Relaxed surfaces of La3Bi2Te4Ca3 (P-3m1)

Miller indices refer to the conventional cell with roughly a = 4.6 Å, c = 22.4 Å. A slab's termination, or an adsorbate's site, needn't be the most stable one. Unless it was free, the lattice is the bulk crystal's, which may come from another functional.

A (01-14) slab (8 Bi, 12 Ca, 12 La and 16 Te atoms), relaxed in r2SCAN+rVV10:
48
Lattice="4.5748 0 0 0 27.427 0 0 0 25.5887" pbc="T T F"
Bi 0 0.081 7.683
Bi 0 22.747 7.675
Te 0 4.787 7.886
Te 0 18.116 7.907
La 2.287 25.14 7.92
La 2.287 2.36 8.03
Te 0 9.239 7.982
Te 0 13.68 7.968
La 2.287 20.51 8.039
Ca 2.287 7.013 8.164
Ca 2.287 11.45 8.195
Ca 2.287 15.882 8.161
La 0 22.809 11.045
La 0 0.002 11.097
Ca 0 18.174 11.125
Bi 2.287 25.087 11.114
Bi 2.287 2.361 11.196
La 0 4.657 11.233
Ca 0 9.259 11.18
Ca 0 13.715 11.165
Te 2.287 15.954 11.243
Te 2.287 20.405 11.204
Te 2.287 7.047 11.257
Te 2.287 11.487 11.29
Te 0 13.762 14.346
Te 0 18.23 14.299
Te 0 22.669 14.332
Te 0 9.311 14.385
Ca 2.287 16.001 14.424
Ca 2.287 20.457 14.408
La 2.287 25.059 14.356
Bi 0 27.355 14.393
La 2.287 2.287 14.492
Bi 0 4.629 14.475
La 2.287 6.907 14.544
Ca 2.287 11.542 14.463
Ca 0 13.834 17.428
Ca 0 18.267 17.394
Ca 0 22.703 17.425
La 0 9.206 17.55
Te 2.287 16.036 17.621
Te 2.287 20.477 17.606
La 0 27.356 17.559
La 0 4.576 17.669
Te 2.287 11.6 17.682
Te 2.287 24.929 17.702
Bi 2.287 2.209 17.906
Bi 2.287 6.97 17.914

A (01-13) slab (12 Bi, 18 Ca, 18 La and 24 Te atoms), relaxed in r2SCAN+rVV10:
72
Lattice="9.1496 0 0 -2.2874 25.3449 0 0 0 26.1377" pbc="T T F"
Ca -0.003 10.568 8.139
Te 2.299 12.345 8.136
Te 6.852 12.347 8.126
Ca 4.576 14.385 8.644
Ca 0.001 14.434 8.675
Te 2.296 16.626 8.709
Te 6.855 16.625 8.706
Bi 2.286 21.192 9.043
La 0.001 18.945 9.063
La 4.574 18.946 9.068
Bi 6.864 21.191 9.053
La 0.001 23.505 9.587
La 4.574 23.504 9.588
Bi 0 0.5 9.669
Bi 4.575 0.507 9.675
La 2.279 2.703 10.265
La 6.87 2.703 10.266
Te -0.001 5.13 10.398
Te 4.575 5.081 10.406
Ca 2.346 7.219 10.927
Ca 6.802 7.22 10.927
Te 0.001 9.43 10.951
Te 4.572 9.438 11.033
Ca 2.357 11.73 11.241
Ca 6.792 11.726 11.239
Te -0.009 13.946 11.738
Te 4.583 13.983 11.725
Ca 2.276 16.163 11.936
Ca 6.875 16.164 11.9
Te -0.009 18.396 12.167
Te 4.585 18.39 12.168
La 2.289 20.792 12.403
La 6.861 20.789 12.417
Bi 0 23.036 12.741
Bi 4.575 23.037 12.742
La 0 0 13.069
La 4.575 0 13.069
Bi 2.287 2.308 13.396
Bi 6.862 2.309 13.397
La 0.001 4.556 13.721
La 4.573 4.552 13.734
Te 6.871 6.949 13.971
Te 2.277 6.955 13.969
Ca -0.012 9.181 14.237
Ca 4.586 9.182 14.202
Te 2.279 11.361 14.413
Te 6.871 11.399 14.399
Ca 0.07 13.619 14.898
Ca 4.505 13.615 14.896
Te 2.29 15.907 15.104
Te 6.862 15.915 15.187
Ca 0.061 18.125 15.211
Ca 4.516 18.126 15.21
Te 6.863 20.215 15.739
Te 2.288 20.264 15.732
La -0.007 22.642 15.872
La 4.583 22.642 15.873
Bi 2.287 24.838 16.462
Bi 6.863 24.845 16.469
La 2.289 1.841 16.55
La 6.861 1.84 16.55
Bi -0.001 4.153 17.085
Bi 4.576 4.152 17.094
La 2.288 6.399 17.07
La 6.861 6.399 17.074
Te 0.008 8.719 17.432
Te 4.566 8.719 17.429
Ca 6.861 10.91 17.463
Ca 2.286 10.96 17.494
Te 0.011 12.998 18.012
Te 4.563 13 18.001
Ca 6.865 14.776 17.999
